Relaxed structures: amorphous As50Te36Se14

A learned potential made each cell by melting and quenching, and DFT then relaxed it at 0 K.

A cell of the glass, with its volume free (50 As, 14 Se and 36 Te atoms), relaxed in r2SCAN+rVV10:
100
Lattice="14.519 0 0 0 14.519 0 0 0 14.519" pbc="T T T"
As 7.827 1.084 0.259
As 10.353 1.247 0.335
Te 2.083 11.526 0.274
Te 12.199 4.654 0.366
Te 6.331 7.851 0.538
As 14.145 10.649 0.482
Te 8.528 6.112 0.688
Se 5.287 12.797 1.001
As 13.48 2.61 1.362
As 1.418 2.988 1.367
Te 9.893 9.812 1.39
Te 5.129 3.761 1.654
Te 12.926 12.813 1.662
Se 0.061 6.627 1.811
Te 3.3 9.455 1.76
As 3.617 5.939 1.855
As 3.91 14.45 2.088
As 0.426 0.097 2.349
Te 9.061 13.162 2.402
As 6.743 11.805 2.649
As 1.501 4.996 2.784
Se 9.22 3.339 2.927
Se 11.376 7.292 3.177
Se 5.545 0.753 3.619
As 10.838 1.706 3.717
As 12.863 3.144 3.702
Te 0.05 9.825 3.75
Te 2.196 13.193 3.717
As 13.051 11.891 4.248
Te 7.546 8.752 4.278
Te 4.139 10.37 4.267
As 10.886 10.623 4.469
As 9.474 6.861 4.599
Te 14.22 1.121 4.678
Te 7.342 3.335 4.737
As 13.196 7.72 4.732
As 6.185 13.19 4.679
As 8.608 13.87 4.892
Se 2.782 6.935 5.115
Se 10.72 2.053 6.111
As 1.322 3.843 6.221
As 12.014 9.258 6.233
As 9.616 11.938 6.184
As 3.08 2.055 6.271
As 9.337 4.033 6.302
As 3.468 8.858 6.355
Te 11.958 5.564 6.736
As 4.766 3.85 6.76
As 10.287 7.604 6.839
As 11.607 13.314 6.779
As 7.673 9.173 6.884
As 2.945 5.533 7.106
Se 5.993 11.012 7.177
Se 6.453 7.109 7.433
Te 1.085 9.205 7.523
Te 0.579 11.949 7.854
As 12.526 11.61 8.383
Te 4.99 14.2 8.424
Te 14.458 3.479 8.472
Te 8.239 3.333 8.598
As 2.996 1.441 8.697
Te 13.996 6.19 8.707
Te 10.738 0.227 8.814
As 5.19 10.096 9.256
Te 4.406 3.55 9.408
Te 14.347 0.259 9.638
As 7.329 6.803 9.677
Te 8.456 12.34 9.799
As 3.468 7.832 9.916
Se 8.478 8.926 9.979
Te 10.148 4.559 10.145
As 3.507 11.695 10.202
As 12.331 13.243 10.291
Se 11.806 8.907 10.706
Te 1.701 5.98 10.892
As 5.459 0.201 10.969
As 6.925 10.512 10.98
As 7.934 0.034 11.123
Se 5.388 6.79 11.103
As 14.237 9.186 11.196
Te 11.93 2.67 11.262
Te 2.893 9.609 11.815
Te 1.391 14.117 11.825
Se 4.823 12.603 12.025
As 14.302 7.006 12.425
As 11.206 10.358 12.546
As 13.583 11.205 12.593
Te 3.46 2.486 12.68
Te 7.348 2.734 12.732
Te 9.961 6.871 13.003
Se 10.556 13.861 13.344
As 10.547 3.28 13.394
As 8.137 13.536 13.368
Te 14.031 0.641 13.555
As 1.471 3.97 13.637
As 5.308 4.149 13.557
As 2.938 6.002 13.994
As 11.533 8.612 14.247
Te 7.732 10.11 14.201
As 1.184 7.654 14.398

A cell of the glass, with its volume free (50 As, 14 Se and 36 Te atoms), relaxed in r2SCAN+rVV10:
100
Lattice="14.5545 0 0 0 14.5545 0 0 0 14.5545" pbc="T T T"
Se 9.131 1.463 0.145
As 1.408 7.833 0.057
Se 2.781 11.102 0.255
Te 0.435 1.873 0.392
As 8.683 7.926 0.369
Te 8.86 11.459 0.386
As 7.43 3.134 0.779
As 1.595 13.189 0.8
Se 2.528 4.743 1.078
As 5.813 5.677 1.066
Te 11.199 7.619 1.11
As 3.968 1.173 1.183
As 4.789 12.071 1.15
Te 5.947 9.831 1.989
As 13.058 1.139 2.052
As 9.06 4.585 2.086
As 12.467 12.216 2.099
As 2.212 2.621 2.235
Te 0.066 8.876 2.15
As 7.705 6.686 2.312
Te 3.775 6.471 2.51
Te 6.104 1.77 2.662
As 0.29 12.537 2.796
Te 12.722 3.609 2.925
Te 3.857 12.877 3.482
As 0.172 0.283 3.663
Se 8.871 9.934 3.979
As 6.476 13.02 3.983
Te 1.806 9.776 4.143
Te 9.676 13.609 4.081
Te 12.408 10.509 4.156
Te 11.245 6.349 4.42
Te 8.361 3.823 4.499
As 0.631 6.418 4.488
As 6.547 10.514 4.469
As 11.496 2.399 4.91
Te 4.107 3.63 5.086
As 10.207 11.362 5.349
As 0.647 4.156 5.545
As 13.243 14.105 5.539
As 2.346 7.687 5.763
As 13.274 7.283 5.876
Te 2.913 1.259 6.009
As 10.538 4.401 6.024
As 5.966 14.01 6.213
Te 9.191 0.509 6.43
Se 13.191 1.749 6.528
Se 0.578 13.275 6.748
As 4.092 12.457 6.755
As 2.557 4.714 6.992
Te 8.87 7.414 7.34
As 7.859 12.889 7.31
As 6.224 3.41 7.365
Te 13.522 5.12 7.367
Se 5.941 5.852 7.522
As 13.989 11.439 7.797
As 1.057 8.177 7.932
Te 5.554 10.506 7.865
As 2.399 2.566 8.247
As 10.878 8.746 8.365
Se 1.523 10.472 8.47
Te 8.545 2.738 8.725
Te 11.445 13.776 8.855
Se 3.587 13.348 8.959
As 11.777 3.075 9.343
As 7.471 6.441 9.314
Te 4.765 2.608 9.409
As 2.992 7.341 9.38
Se 7.309 13.635 9.535
Te 12.214 7.023 9.847
Te 9.755 10.576 9.878
As 5.43 12.132 9.961
As 13.236 12.317 10.077
Se 1.534 5.602 10.167
Se 6.422 8.505 10.282
As 0.266 14.167 10.307
Se 13.953 3.114 10.456
As 10.545 4.996 10.493
As 11.176 1.045 10.755
Te 7.979 2.958 11.442
Te 3.105 8.997 11.463
As 8.39 9.134 11.584
Te 5.117 5.305 11.738
As 13.468 1.13 11.766
Se 1.406 12.915 12.037
Te 2.533 2.489 12.254
As 2.574 5.174 12.33
Te 0.554 9.145 12.49
As 8.286 0.597 12.624
Te 7.176 11.197 12.795
Te 5.72 0.02 12.966
Te 11.275 4.619 12.997
Te 8.239 5.938 13.234
As 12.264 7.035 13.343
Te 10.978 12.681 13.522
As 5.804 7.083 13.578
As 4.767 2.391 13.688
As 14.295 13.171 13.775
As 12.926 11.116 14.441
Te 14.284 5.807 14.507

A cell of the glass, with its volume free (50 As, 14 Se and 36 Te atoms), relaxed in r2SCAN+rVV10:
100
Lattice="14.5038 0 0 0 14.5038 0 0 0 14.5038" pbc="T T T"
Se 13.499 2.314 0.062
Te 8.616 7.657 0.287
As 7.799 11.396 0.322
Te 6.316 13.596 0.824
As 7.065 5.714 1.219
As 4.958 2.713 1.29
As 4.889 6.941 1.288
As 6.144 9.908 1.473
As 0.709 3.12 1.608
Te 10.343 3.921 1.843
As 1.466 0.761 1.876
As 8.719 1.84 1.94
Te 12.728 12.986 1.859
Te 3.557 4.806 2.056
Te 0.781 11.979 2.17
As 0.32 9.395 2.456
Te 4.796 11.958 2.489
Te 9.587 8.562 2.714
Te 3.793 1.154 3.078
Se 2.69 9.107 3.186
As 8.701 12.954 3.263
As 10.186 0.462 3.427
Te 6.888 2.719 3.576
As 7.267 9.465 3.641
Se 14.272 3.068 3.838
As 14.459 0.671 3.936
Se 0.212 6.242 3.882
As 12.525 7.278 3.908
Te 6.062 7.211 4.058
Se 13.371 9.566 4.336
Te 10.967 4.115 4.538
As 8.61 5.385 4.834
As 9.822 11.365 4.899
As 7.237 13.971 5.044
As 3.077 8.143 5.325
As 9.052 1.12 5.535
As 1.801 0.506 5.564
Se 3.286 4.554 5.729
Te 11.901 12.726 5.749
As 0.729 7.322 5.992
As 9.556 7.44 6.04
As 3.538 12.274 6.242
As 11.92 6.685 6.29
Se 5.099 1.452 6.507
Te 7.991 12.001 6.687
Te 1.011 12.768 6.669
Se 3.655 9.942 6.912
As 7.331 4.786 6.97
Se 12.277 1.464 7.087
As 0.028 3.806 7.094
As 10.438 14.344 7.189
As 1.818 5.556 7.359
As 1.444 1.848 7.619
As 3.649 3.079 7.595
Te 12.04 8.975 7.652
Te 6.986 8.592 7.827
As 8.448 2.894 8.174
As 8.586 6.546 8.188
As 6.072 0.3 8.371
Se 4.657 12.676 8.428
Te 0.138 9.235 8.529
As 10.574 4.074 8.785
Te 4.573 7.589 8.849
As 12.013 2.155 9.384
As 14.125 3.568 9.524
As 9.366 10.445 9.468
Se 12.815 12.63 9.578
As 1.847 11.523 9.719
Te 12.989 5.909 10.001
Te 5.353 5.273 10.079
Te 4.935 1.814 10.205
As 2.79 13.782 10.157
As 7.726 3.18 10.593
Te 0.805 7.322 10.605
Te 7.282 11.724 10.559
As 11.015 11.733 10.931
Te 8.754 0.749 11.022
Se 9.653 8.637 11.023
As 14.394 11.832 11.23
Te 9.912 4.603 11.294
Te 3.108 9.813 11.359
As 11.894 9.471 11.496
As 4.341 13.008 11.952
Te 0.759 14.209 12.13
As 6.246 6.498 12.287
As 5.369 0.675 12.613
Te 6.634 10.267 12.744
Te 10.522 1.732 12.923
As 13.458 4.042 12.916
Te 1.48 5.035 13.032
Se 4.188 7.13 13.308
Te 3.292 2.018 13.522
As 0.401 7.357 13.486
Se 6.81 4.524 13.562
Te 1.972 10.668 13.797
As 12.276 12.52 13.808
As 2.66 13.199 13.764
Te 12.617 6.344 14.07
Te 11.79 9.949 14.111
Te 10.019 13.814 14.345

A cell of the glass, with its volume free (50 As, 14 Se and 36 Te atoms), relaxed in r2SCAN+rVV10:
100
Lattice="14.5493 0 0 0 14.5493 0 0 0 14.5493" pbc="T T T"
Te 10.176 2.387 0.345
As 13.891 3.918 0.315
As 4.967 14.23 0.322
As 2.186 6.814 0.379
As 6.075 1.924 0.629
As 9.425 6.316 0.577
Te 1.697 0.55 0.707
As 8.357 4.111 1.109
Te 4.616 7.056 1.424
Te 1.791 9.257 1.358
As 12.734 13.418 1.399
Te 6.013 10.718 1.552
Se 4.123 2.963 1.668
As 13.529 11.19 2.122
As 10.377 13.11 2.198
Te 0.339 2.458 2.257
Te 8.055 7.737 2.309
As 6.133 13.236 2.343
As 5.275 4.846 2.685
Te 11.791 6.193 2.938
As 8.316 1.258 3.247
Te 10.366 10.632 3.18
Te 1.038 12.372 3.345
Te 11.4 3.453 3.532
As 8.765 3.713 3.558
Se 4.196 13.388 3.762
Te 1.505 6.002 3.92
Te 10.638 0.247 4.162
Te 9.598 6.953 4.534
As 4.27 11.065 4.638
As 3.839 4.974 4.727
As 1.642 8.574 4.72
Te 6.808 10.698 4.687
As 13.666 8.668 5.002
Se 6.707 1.114 5.071
Te 13.75 13.032 5.36
As 4.481 7.251 5.527
Te 14.215 2.755 5.785
Te 10.707 10.655 5.904
As 2.752 0.641 6.205
Te 6.931 7.574 6.441
As 13.282 10.632 6.536
As 7.836 2.561 6.617
As 14.114 6.949 6.83
Te 11.095 4.93 6.871
As 2.029 2.865 6.981
Se 4.007 11.416 7.038
As 1.613 8.293 7.219
As 1.607 11.507 7.28
Te 9.134 13.525 7.326
As 11.166 1.762 7.498
As 0.961 13.918 7.521
Se 6.01 3.808 7.616
Se 3.416 6.707 7.601
Se 4.445 0.663 7.877
As 12.967 3.359 7.983
As 7.512 5.608 8.17
Te 11.757 13.828 8.238
As 7.902 0.999 8.578
As 10.886 6.822 8.699
Te 7.096 11.296 8.779
Te 9.151 9.482 8.931
As 13.135 7.773 8.969
As 9.716 2.471 9.38
Te 1.214 2.358 9.458
As 2.589 0.114 9.561
As 1.6 11.208 9.85
Se 5.25 9.916 10.109
Te 6.237 6.356 10.315
Te 14.431 5.96 10.365
As 3.955 11.885 10.523
As 1.869 7.704 10.567
As 11.014 10.471 10.777
Te 0.294 13.18 10.841
Te 10.333 5.806 11.04
As 10.744 1.16 11.219
Se 0.468 9.56 11.212
Te 9.419 12.467 11.191
Te 6.095 14.166 11.185
Te 3.943 3.144 11.54
As 8.335 7.517 11.528
Se 12.323 2.948 11.705
As 3.691 0.584 11.881
Se 7.776 3.446 11.932
Te 3.43 7.124 12.601
As 8.784 1.481 12.829
As 10.654 9.041 12.864
As 0.957 1.594 12.981
Te 3.353 11.513 13.061
As 5.817 3.642 13.344
Se 1.296 3.951 13.389
As 5.855 10.926 13.438
As 6.778 13.216 13.535
Se 12.398 12.809 13.591
As 13.086 1.871 13.714
Se 7.464 6.829 13.682
As 9.992 12.994 13.669
Te 12.956 8.46 14.028
Te 9.29 10.556 14.477
As 14.525 10.555 14.456

A cell of the glass, with its volume free (50 As, 14 Se and 36 Te atoms), relaxed in r2SCAN+rVV10:
100
Lattice="14.4962 0 0 0 14.4962 0 0 0 14.4962" pbc="T T T"
As 8.646 11.022 0.258
As 12.179 9.907 0.728
As 13.401 13.618 0.882
Te 13.797 4.231 0.971
As 9.994 4.323 1.1
Se 3.127 5.856 1.052
Se 9.915 9.181 1.131
Te 1.238 0.382 1.355
As 6.009 0.499 1.373
Te 8.375 2.113 1.601
Te 4.301 2.391 1.616
As 5.929 8.216 1.743
Te 3.506 9.383 1.848
As 4.106 12.018 1.764
Te 9.429 13.077 1.806
Te 13.32 8.065 2.326
As 6.343 4.373 2.351
Te 8.525 5.943 2.493
As 11.888 3.987 2.757
As 4.726 6.275 2.778
As 2.232 13.13 3.096
Se 11.759 1.59 3.2
As 0.265 10.068 3.434
As 5.753 11.841 3.577
As 12.675 11.379 3.653
As 6.022 14.298 3.77
As 3.66 0.392 4.233
Te 0.816 5.14 4.249
As 9.801 1.655 4.649
Te 11.411 7.573 4.572
Te 9.499 11.509 4.59
Te 5.92 3.291 4.724
Te 7.393 8.629 4.934
Se 13.613 12.93 5.21
Se 9.999 3.916 5.289
As 3.84 11.582 5.251
As 11.497 10.067 5.442
As 4.917 7.946 5.639
Se 0.605 9.42 5.681
As 13.249 4.955 5.773
As 1.036 1.524 5.949
As 2.93 5.081 6.089
As 7.448 10.91 6.245
Te 7.604 4.719 6.37
Se 4.038 13.706 6.353
Se 13.457 2.609 6.571
Te 10.944 0.537 6.928
As 13.878 11.18 6.932
Se 10.545 7.116 7.187
Te 4.603 9.99 7.253
Te 2.785 2.779 7.442
Te 5.216 6.198 7.605
Te 8.412 14.064 7.57
Se 13.852 6.121 7.773
As 1.432 12.243 7.838
Te 1.894 6.66 7.909
As 8.387 7.845 7.903
Te 0.354 0.119 8.106
Se 8.624 10.237 8.239
As 10.863 2.868 8.438
Se 8.695 2.668 9.469
As 11.617 10.346 9.547
As 4.29 12.264 9.451
Te 5.48 1.239 9.642
Te 14.089 9.395 9.574
Te 11.924 13.1 9.889
As 9.258 13.334 9.982
As 0.837 11.609 10.2
As 0.707 4.006 10.331
Te 11.158 6.348 10.259
Te 12.26 1.945 10.401
As 8.843 7.536 10.414
As 3.417 14.326 10.458
As 3.209 4.489 10.601
As 5.352 7.697 10.742
As 2.991 10.564 10.701
Te 6.55 11.864 10.658
Te 7.028 5.634 10.869
As 9.221 1.08 11.21
As 10.749 9.557 11.748
As 6.794 1.254 11.91
Te 0.877 1.844 11.863
As 3.358 6.657 11.857
Se 14.391 5.548 12.04
Se 6.061 8.975 12.677
As 6.389 13.474 12.732
Te 3.27 3.051 12.829
Te 10.292 11.871 12.848
As 3.964 13.915 12.819
As 3.556 11.485 12.927
As 12.784 3.978 12.987
Te 10.539 5.47 12.957
Te 12.957 8.568 13.039
Te 14.036 12.686 12.963
As 4.639 5.528 13.65
Te 11.975 0.912 13.96
Te 1.175 8.959 13.975
As 6.54 7.11 14.105
As 1.508 11.563 14.24
As 9.448 0.37 14.305

A cell of the glass, with its volume free (50 As, 14 Se and 36 Te atoms), relaxed in r2SCAN+rVV10:
100
Lattice="14.5579 0 0 0 14.5579 0 0 0 14.5579" pbc="T T T"
As 13.499 2.749 0.088
As 6 4.711 0.262
As 5.176 7.878 0.306
Te 13.95 9.524 0.403
As 8.922 7.838 0.486
As 2.501 11.706 0.682
As 10.145 11.215 0.819
Se 9.083 3.387 1.342
As 2.481 4.629 1.373
As 5.526 10.074 1.386
As 6.755 2.641 1.464
Te 12.657 6.443 1.852
Se 6.308 6.464 1.925
As 13.67 14.143 2.02
Te 5.005 13.928 2.082
Se 8.892 9.512 2.189
Te 0.285 3.416 2.302
As 7.252 12.499 2.328
Te 2.062 6.997 2.434
As 3.367 10.329 2.58
Te 0.015 10.608 2.896
Te 8.975 14.439 2.975
As 12.54 12.261 3.157
Te 12.266 1.351 3.324
As 11.283 4.636 3.32
Te 1.484 13.905 3.362
Se 6.203 3.207 3.722
As 4.059 12.293 3.953
As 2.084 1.763 4.203
Se 9.506 6.024 4.168
As 6.478 0.909 4.508
Te 12.538 8.331 4.544
Te 6.542 11.596 4.696
Te 1.673 5.958 4.979
Se 12.43 4.599 5.441
As 13.26 12.958 5.446
As 9.469 13.72 5.453
As 11.708 0.322 5.704
As 3.622 7.492 5.755
Te 4.217 1.516 5.978
As 11.058 6.554 5.986
Se 0.543 1.794 6.095
Te 9.358 9.479 6.296
Te 1.054 10.567 6.271
As 11.753 11.224 6.407
Te 8.181 1.169 6.575
Te 7.379 7.42 6.582
As 13.333 9.358 6.829
As 3.297 13.806 6.962
As 4.614 5.878 7.393
As 2.461 8.746 7.543
Te 4.485 10.443 7.461
As 1.598 0.768 8.096
Te 2.625 4.352 8.242
As 8.837 11.32 8.333
Te 9.556 4.125 8.373
As 6.336 8.879 8.519
Te 13.239 2.497 8.696
Se 12.773 6.209 8.7
As 11.272 11.743 8.782
Te 5.203 13.518 8.782
As 10.842 14.18 8.815
Te 14.514 13.423 8.867
Te 5.553 1.643 9.4
As 8.678 6.422 9.371
As 4.73 7.235 9.457
As 11.704 4.334 9.875
Te 1.234 5.861 10.128
As 12.767 0.416 10.246
As 11.763 7.832 10.296
Te 0.384 9.546 10.44
Te 6.466 5.539 10.545
Te 8.551 9.885 10.516
Te 8.839 13.819 10.486
As 3.313 1.584 10.768
As 2.696 11.967 10.779
Se 10.205 6.404 11.446
Te 4.521 10.388 11.844
As 9.96 11.764 11.854
As 3.657 13.951 11.964
Te 13.707 7.677 12.101
Te 10.831 2.157 12.233
Te 8.164 2.887 12.158
Te 3.057 6.198 12.237
As 0.704 11.447 12.226
Se 4.279 2.43 12.846
As 0.686 3.197 12.962
Se 1.636 14.381 13.218
Se 7.113 8.326 13.46
Te 10.691 9.282 13.643
As 1.775 9.849 13.796
As 8.332 11.876 13.76
Se 11.846 13.193 13.79
As 1.205 5.407 13.939
As 8.4 4.756 14.028
Se 8.21 14.252 14.051
As 2.395 1.928 14.236
Te 11.961 4.931 14.2
As 4.805 11.709 14.168
As 10.547 0.452 14.396
